Relaxed structures: P-3m1 PtS2(0001) on R-3 BaSnF6(11-20)

8 cells of PtS2(0001) on 3 of BaSnF6(11-20), with [11-20] along [0001]; the film is strained by +2.9% and +2.9% in the plane and −4.7% along its normal. The learned potential PET-MAD placed the film on the substrate, for up to three pairs of terminations. DFT then relaxed up to 6 Å on each side of the interface, with the rest of the substrate held and the rest of the film rigid, and the same atoms of each slab alone.

The interface (15 Ba, 90 F, 40 Pt, 80 S and 15 Sn atoms), relaxed in r2SCAN+rVV10:
240
Lattice="3.6585 6.3382 0 -10.9806 6.3382 0 0 0 56" pbc="T T F"
F 0.851 2.129 7.041
F -5.25 8.467 7.041
F -0.37 8.467 7.041
F -6.449 3.863 7.35
F -1.569 3.863 7.35
F -7.67 10.201 7.35
F -3.837 4.99 8.028
F 1.042 4.99 8.028
F -5.059 11.329 8.028
Sn -3.077 3.184 8.392
Sn 1.802 3.184 8.392
Sn -4.299 9.522 8.392
Ba -6.084 6.325 8.614
Ba -1.204 6.325 8.614
Ba -7.305 12.664 8.614
F -2.262 1.412 8.83
F -8.363 7.75 8.83
F -3.484 7.75 8.83
F -4.569 2.666 9.601
F 0.311 2.666 9.601
F -5.79 9.004 9.601
F -2.153 4.037 9.952
F -8.254 10.375 9.952
F -3.374 10.375 9.952
F -9.478 5.479 10.712
F -4.598 5.479 10.712
F 0.281 5.479 10.712
F -0.87 0.502 11.133
F -6.971 6.84 11.133
F -2.091 6.84 11.133
F -9.217 8.132 11.783
F -4.337 8.132 11.783
F 0.543 8.132 11.783
Ba -0.621 3.169 12.148
Ba -6.721 9.507 12.148
Ba -1.842 9.507 12.148
Sn -8.54 6.334 12.229
Sn -3.66 6.334 12.229
Sn 1.22 6.334 12.229
F -2.982 4.525 12.628
F 1.898 4.525 12.628
F -4.203 10.863 12.628
F -5.235 5.825 13.3
F -0.356 5.825 13.3
F -6.456 12.163 13.3
F -1.488 0.873 13.715
F -7.589 7.211 13.715
F -2.71 7.211 13.715
F 0.878 2.297 14.371
F -5.223 8.635 14.371
F -0.343 8.635 14.371
F -6.356 3.682 14.787
F -1.476 3.682 14.787
F -7.577 10.02 14.787
F -8.609 4.983 15.458
F -3.729 4.983 15.458
F 1.15 4.983 15.458
Ba 0 0 15.873
Sn -3.05 3.169 15.873
Sn 1.829 3.169 15.873
Ba -6.101 6.338 15.873
Ba -1.221 6.338 15.873
Sn -4.272 9.507 15.873
F -8.472 7.694 16.288
F -3.593 7.694 16.288
F 1.287 7.694 16.288
F 0.255 2.656 16.96
F -5.846 8.994 16.96
F -0.966 8.994 16.96
F -6.979 4.042 17.375
F -2.099 4.042 17.375
F -8.2 10.38 17.375
F -4.613 5.466 18.031
F 0.267 5.466 18.031
F -5.834 11.804 18.031
F -0.866 0.513 18.447
F -6.967 6.851 18.447
F -2.087 6.851 18.447
F -3.119 1.814 19.118
F -9.22 8.152 19.118
F -4.34 8.152 19.118
Sn -8.542 6.346 19.518
Sn -3.661 6.344 19.515
Sn 1.215 6.344 19.516
Ba -5.485 3.175 19.571
Ba -0.608 3.171 19.564
Ba -6.7 9.511 19.566
F -7.863 4.548 19.949
F -2.987 4.546 19.954
F 1.895 4.547 19.952
F -10.11 5.837 20.608
F -0.357 5.842 20.606
F -5.223 5.852 20.619
F -7.591 7.198 21.029
F -2.726 7.194 21.036
F 2.153 7.19 21.036
F -3.965 2.292 21.736
F 0.946 2.27 21.688
F -5.161 8.682 21.778
F -1.547 3.648 22.108
F -6.385 3.714 22.109
F -7.625 10.012 22.106
F 1.02 4.915 22.835
F -3.816 4.944 22.907
F -5.055 11.306 22.873
Ba -1.263 6.33 23.138
Ba 3.613 6.324 23.122
Ba -6.083 6.416 23.141
Sn -9.156 9.477 23.245
Sn -3.054 3.136 23.292
Sn -4.217 9.552 23.308
F -8.37 7.713 23.701
F -3.494 7.736 23.697
F 1.314 7.66 23.705
F 0.27 2.453 24.213
F -0.963 8.85 24.287
F -5.719 8.921 24.387
F -6.925 4.322 24.627
F -8.254 10.52 24.638
F -2.07 4.136 24.659
S -3.461 2.827 27.128
S 0.176 2.847 27.138
S -8.987 6 27.085
S -5.306 6 27.081
S -1.637 6.012 27.121
S 2.001 6.013 27.126
S -3.485 9.139 27.099
S -7.161 9.164 27.108
Pt 0.179 0.725 28.297
Pt -5.314 3.88 28.267
Pt -1.648 3.892 28.308
Pt 2.008 3.889 28.303
Pt -7.147 7.056 28.268
Pt -3.485 7.058 28.286
Pt 0.18 7.067 28.313
Pt -5.318 10.217 28.266
S -7.144 4.933 29.424
S -8.962 8.108 29.448
S -5.321 8.109 29.43
S -7.131 11.279 29.447
S -1.645 1.784 29.47
S -3.496 4.94 29.451
S 0.181 4.951 29.477
S -1.663 8.124 29.453
S -3.45 2.814 32.001
S 0.21 2.814 32.001
S -8.94 5.984 32.001
S -5.281 5.984 32.001
S -1.621 5.984 32.001
S 2.039 5.984 32.001
S -7.111 9.153 32.001
S -3.451 9.153 32.001
Pt 0.211 0.702 33.168
Pt -5.28 3.871 33.168
Pt -1.62 3.871 33.168
Pt 2.04 3.871 33.168
Pt -7.11 7.04 33.168
Pt -3.45 7.04 33.168
Pt 0.209 7.04 33.168
Pt -5.281 10.209 33.168
S -1.619 1.758 34.334
S -7.11 4.927 34.334
S -3.45 4.927 34.334
S 0.21 4.927 34.334
S -8.94 8.097 34.334
S -5.28 8.097 34.334
S -1.621 8.097 34.334
S -7.111 11.266 34.334
S -3.45 2.814 36.856
S 0.21 2.814 36.856
S -8.94 5.984 36.856
S -5.281 5.984 36.856
S -1.621 5.984 36.856
S 2.039 5.984 36.856
S -7.111 9.153 36.856
S -3.451 9.153 36.856
Pt 0.211 0.702 38.023
Pt -5.28 3.871 38.023
Pt -1.62 3.871 38.023
Pt 2.04 3.871 38.023
Pt -7.11 7.04 38.023
Pt -3.45 7.04 38.023
Pt 0.209 7.04 38.023
Pt -5.281 10.209 38.023
S -1.619 1.758 39.189
S -7.11 4.927 39.189
S -3.45 4.927 39.189
S 0.21 4.927 39.189
S -8.94 8.097 39.189
S -5.28 8.097 39.189
S -1.621 8.097 39.189
S -7.111 11.266 39.189
S -3.45 2.814 41.712
S 0.21 2.814 41.712
S -8.94 5.984 41.712
S -5.281 5.984 41.712
S -1.621 5.984 41.712
S 2.039 5.984 41.712
S -7.111 9.153 41.712
S -3.451 9.153 41.712
Pt 0.211 0.702 42.878
Pt -5.28 3.871 42.878
Pt -1.62 3.871 42.878
Pt 2.04 3.871 42.878
Pt -7.11 7.04 42.878
Pt -3.45 7.04 42.878
Pt 0.209 7.04 42.878
Pt -5.281 10.209 42.878
S -1.619 1.758 44.044
S -7.11 4.927 44.044
S -3.45 4.927 44.044
S 0.21 4.927 44.044
S -8.94 8.097 44.044
S -5.28 8.097 44.044
S -1.621 8.097 44.044
S -7.111 11.266 44.044
S -3.452 2.811 46.596
S 0.208 2.811 46.596
S -8.942 5.98 46.596
S -5.282 5.98 46.596
S -1.623 5.98 46.596
S 2.037 5.98 46.596
S -7.113 9.149 46.596
S -3.453 9.149 46.596
Pt 0.209 0.695 47.754
Pt -5.281 3.865 47.754
Pt -1.622 3.865 47.754
Pt 2.038 3.864 47.754
Pt -7.112 7.034 47.754
Pt -3.452 7.034 47.754
Pt 0.208 7.034 47.754
Pt -5.283 10.203 47.754
S -1.621 1.753 48.934
S -7.111 4.922 48.934
S -3.452 4.922 48.934
S 0.208 4.922 48.934
S -8.942 8.091 48.934
S -5.282 8.091 48.934
S -1.622 8.091 48.934
S -7.113 11.26 48.934

The strained slab of P-3m1 PtS2(0001) alone (40 Pt and 80 S atoms), relaxed in r2SCAN+rVV10:
120
Lattice="3.6585 6.3382 0 -10.9806 6.3382 0 0 0 35.84" pbc="T T F"
S -3.481 2.841 7.008
S 0.178 2.841 7.008
S -8.973 6.012 7.009
S -5.313 6.01 7.008
S -1.653 6.01 7.008
S 2.007 6.009 7.008
S -7.143 9.179 7.007
S -3.483 9.18 7.007
Pt 0.177 0.728 8.187
Pt -5.312 3.896 8.187
Pt -1.652 3.896 8.187
Pt 2.008 3.896 8.186
Pt -7.143 7.066 8.187
Pt -3.483 7.065 8.187
Pt 0.177 7.065 8.187
Pt -5.314 10.234 8.186
S -1.652 1.784 9.347
S -7.142 4.952 9.347
S -3.482 4.952 9.348
S 0.178 4.953 9.347
S -8.973 8.123 9.347
S -5.313 8.122 9.346
S -1.653 8.122 9.347
S -7.143 11.291 9.347
S -3.481 2.849 11.9
S 0.178 2.849 11.9
S -8.972 6.018 11.9
S -5.312 6.018 11.9
S -1.652 6.018 11.9
S 2.008 6.018 11.9
S -7.142 9.187 11.9
S -3.483 9.187 11.9
Pt 0.179 0.737 13.067
Pt -5.311 3.906 13.067
Pt -1.651 3.906 13.067
Pt 2.009 3.906 13.067
Pt -7.141 7.075 13.067
Pt -3.482 7.075 13.067
Pt 0.178 7.075 13.067
Pt -5.312 10.244 13.067
S -1.651 1.793 14.233
S -7.141 4.962 14.233
S -3.481 4.962 14.233
S 0.179 4.962 14.233
S -8.972 8.131 14.233
S -5.312 8.131 14.233
S -1.652 8.131 14.233
S -7.142 11.3 14.233
S -3.481 2.849 16.755
S 0.178 2.849 16.755
S -8.972 6.018 16.755
S -5.312 6.018 16.755
S -1.652 6.018 16.755
S 2.008 6.018 16.755
S -7.142 9.187 16.755
S -3.483 9.187 16.755
Pt 0.179 0.737 17.922
Pt -5.311 3.906 17.922
Pt -1.651 3.906 17.922
Pt 2.009 3.906 17.922
Pt -7.141 7.075 17.922
Pt -3.482 7.075 17.922
Pt 0.178 7.075 17.922
Pt -5.312 10.244 17.922
S -1.651 1.793 19.088
S -7.141 4.962 19.088
S -3.481 4.962 19.088
S 0.179 4.962 19.088
S -8.972 8.131 19.088
S -5.312 8.131 19.088
S -1.652 8.131 19.088
S -7.142 11.3 19.088
S -3.481 2.849 21.61
S 0.178 2.849 21.61
S -8.972 6.018 21.61
S -5.312 6.018 21.61
S -1.652 6.018 21.61
S 2.008 6.018 21.61
S -7.142 9.187 21.61
S -3.483 9.187 21.61
Pt 0.179 0.737 22.777
Pt -5.311 3.906 22.777
Pt -1.651 3.906 22.777
Pt 2.009 3.906 22.777
Pt -7.141 7.075 22.777
Pt -3.482 7.075 22.777
Pt 0.178 7.075 22.777
Pt -5.312 10.244 22.777
S -1.651 1.793 23.943
S -7.141 4.962 23.943
S -3.481 4.962 23.943
S 0.179 4.962 23.943
S -8.972 8.131 23.943
S -5.312 8.131 23.943
S -1.652 8.131 23.943
S -7.142 11.3 23.943
S -3.483 2.845 26.495
S 0.177 2.845 26.495
S -8.974 6.014 26.495
S -5.314 6.014 26.495
S -1.654 6.014 26.495
S 2.006 6.014 26.495
S -7.144 9.183 26.495
S -3.484 9.183 26.495
Pt 0.178 0.73 27.652
Pt -5.313 3.899 27.652
Pt -1.653 3.899 27.652
Pt 2.007 3.899 27.652
Pt -7.143 7.068 27.652
Pt -3.483 7.068 27.652
Pt 0.176 7.068 27.652
Pt -5.314 10.237 27.652
S -1.653 1.787 28.833
S -7.143 4.957 28.833
S -3.483 4.957 28.833
S 0.177 4.957 28.833
S -8.973 8.126 28.833
S -5.314 8.126 28.833
S -1.654 8.126 28.833
S -7.144 11.295 28.833
